Relaxed surfaces of SiTiTe (P4/nmm)

Miller indices refer to the conventional cell with roughly a = 3.5 Å, c = 9.4 Å. A slab's termination, or an adsorbate's site, needn't be the most stable one. Unless it was free, the lattice is the bulk crystal's, which may come from another functional.

A (001) slab (4 Si, 4 Te and 4 Ti atoms), relaxed in r2SCAN+rVV10:
12
Lattice="3.5409 0 0 0 3.5409 0 0 0 30.8894" pbc="T T F"
Te 2.656 2.656 7.327
Ti 0.885 0.885 8.642
Si 2.656 0.885 10.634
Si 0.885 2.656 10.634
Ti 2.656 2.656 12.628
Te 0.885 0.885 13.916
Te 2.656 2.656 16.974
Ti 0.885 0.885 18.262
Si 2.656 0.885 20.255
Si 0.885 2.656 20.255
Ti 2.656 2.656 22.248
Te 0.885 0.885 23.562
